Relaxed surfaces of SrSeO3 (P21/m)

Miller indices refer to the conventional cell with roughly a = 4.4 Å, b = 5.5 Å, c = 6.5 Å, beta = 107.0°. A slab's termination, or an adsorbate's site, needn't be the most stable one. Unless it was free, the lattice is the bulk crystal's, which may come from another functional.

A (001) slab (18 O, 6 Se and 6 Sr atoms), relaxed in r2SCAN+rVV10:
30
Lattice="4.4477 0 0 0 5.4374 0 0 0 32.5899" pbc="T T F"
Se 0.104 1.359 7.922
O 1.788 1.359 7.9
O 4.267 0.035 8.978
O 4.267 2.684 8.978
Sr 2.096 4.078 8.953
O 2.057 2.772 11.18
O 2.057 5.384 11.18
Sr 4.236 1.359 11.287
Se 1.877 4.078 12.259
O 0.2 4.078 12.509
O 3.545 1.359 13.876
Se 1.87 1.359 14.159
Sr 3.961 4.078 15.058
O 1.701 0.049 15.233
O 1.701 2.67 15.233
O 3.939 2.768 17.357
O 3.939 5.388 17.357
Sr 1.679 1.359 17.532
Se 3.771 4.078 18.43
O 2.095 4.078 18.714
O 0.993 1.359 20.081
Se 3.763 1.359 20.331
Sr 1.404 4.078 21.303
O 3.583 0.053 21.41
O 3.583 2.665 21.41
Sr 3.544 1.359 23.636
O 1.373 2.754 23.612
O 1.373 5.403 23.612
Se 1.089 4.078 24.668
O 3.852 4.078 24.689

A (100) slab (18 O, 6 Se and 6 Sr atoms), relaxed in r2SCAN+rVV10:
30
Lattice="5.4374 0 0 0 6.7055 0 0 0 26.9981" pbc="T T F"
Se 1.359 0.963 7.584
O 0.074 1.946 8.079
O 2.644 1.946 8.079
O 1.359 6.454 8.793
Sr 1.359 3.946 8.991
O 4.078 4.947 9.632
Sr 4.078 0.876 9.871
O 2.771 3.038 10.9
O 5.385 3.038 10.9
Se 4.078 4.106 11.107
Se 1.359 5.907 11.774
O 0.05 0.255 12.019
O 2.668 0.255 12.019
Sr 1.359 2.375 12.956
O 1.359 5.006 13.214
O 4.078 3.295 13.784
Sr 4.078 5.926 14.042
O 2.769 1.341 14.979
O 5.387 1.341 14.979
Se 4.078 2.395 15.224
Se 1.359 4.196 15.891
O 0.052 5.264 16.098
O 2.666 5.264 16.098
Sr 1.359 0.72 17.127
O 1.359 3.355 17.366
Sr 4.078 4.356 18.007
O 4.078 1.847 18.205
O 2.793 6.355 18.919
O 5.363 6.355 18.919
Se 4.078 0.634 19.414

A (001) slab (24 O, 8 Se and 8 Sr atoms), relaxed in r2SCAN+rVV10 with the first 10 atoms held:
40
Lattice="4.4477 0 0 0 5.4374 0 0 0 38.7843" pbc="T T F"
O 3.939 2.767 17.351
O 3.939 5.389 17.351
Sr 1.676 1.359 17.542
Se 3.769 4.078 18.421
O 2.09 4.078 18.696
O 0.982 1.359 20.089
Se 3.751 1.359 20.363
Sr 1.396 4.078 21.242
O 3.581 0.048 21.433
O 3.581 2.67 21.433
Se 0.101 1.359 7.921
O 1.786 1.359 7.9
O 4.264 0.035 8.977
O 4.264 2.684 8.977
Sr 2.094 4.078 8.952
O 2.055 2.772 11.179
O 2.055 5.384 11.179
Sr 4.234 1.359 11.286
Se 1.876 4.078 12.258
O 0.198 4.078 12.508
O 3.543 1.359 13.876
Se 1.867 1.359 14.162
Sr 3.96 4.078 15.053
O 1.7 0.049 15.236
O 1.7 2.67 15.236
O 1.373 2.768 23.548
O 1.373 5.388 23.548
Sr 3.56 1.359 23.731
Se 1.205 4.078 24.622
O 3.977 4.078 24.908
O 2.874 1.359 26.276
Se 1.197 1.359 26.527
Sr 3.286 4.078 27.498
O 1.017 0.053 27.605
O 1.017 2.665 27.605
Sr 0.979 1.359 29.832
O 3.256 2.754 29.808
O 3.256 5.402 29.808
O 1.287 4.078 30.884
Se 2.971 4.078 30.863

A (11-1) slab (36 O, 12 Se and 12 Sr atoms), relaxed in r2SCAN+rVV10 with the first 20 atoms held:
60
Lattice="6.7055 0 0 -1.7031 6.8152 0 0 0 34.027" pbc="T T F"
O 5.253 5.287 14.256
O 3.295 0.61 14.75
Se 4.2 4.089 14.845
O 1.345 2.375 14.912
Sr 5.913 0.811 15.017
Sr 0.685 4.759 15.732
O 5.253 3.195 15.837
Se 2.399 1.481 15.904
O 3.303 4.96 15.999
O 1.345 0.283 16.493
O 5.253 0.949 17.534
O 1.592 3.087 18.028
Se 2.497 6.566 18.123
O -0.358 4.852 18.19
Sr 4.21 3.288 18.295
Sr 0.685 0.421 19.01
O 3.55 5.672 19.115
Se 0.696 3.958 19.182
O 3.303 0.622 19.277
O -0.358 2.76 19.771
O 2.043 0.47 7.774
Se -0.716 6.018 8.146
O 5.082 2.307 8.317
O 3.033 4.163 8.3
Sr 0.953 2.605 8.661
O 0.29 5.043 9.128
Sr 2.418 6.653 9.215
Se 4.148 3.345 9.282
O 5.008 6.744 9.343
O 3.11 2.185 10.02
O 0.251 2.821 11.038
O 3.324 4.955 11.493
Se 5.916 1.59 11.598
O 1.358 6.696 11.607
Sr -0.785 5.157 11.686
Sr 2.421 2.283 12.478
O 0.291 0.696 12.553
Se 2.406 5.821 12.629
O 5.021 2.418 12.775
O 1.352 4.624 13.213
O 3.543 3.423 20.814
O -0.126 5.629 21.252
Se 2.49 2.226 21.398
O 6.307 0.536 21.474
Sr 2.475 5.764 21.549
Sr 5.68 2.89 22.341
O 3.538 1.351 22.42
Se -1.021 6.457 22.429
O 1.571 3.092 22.534
O 4.644 5.226 22.989
O 1.786 5.862 24.007
O -0.112 1.303 24.684
Se 0.747 4.702 24.745
Sr 2.477 1.394 24.812
O 4.606 3.004 24.899
Sr 3.943 5.442 25.366
O 1.862 3.884 25.727
O -0.186 5.74 25.71
Se 5.612 2.029 25.881
O 4.556 0.762 26.253
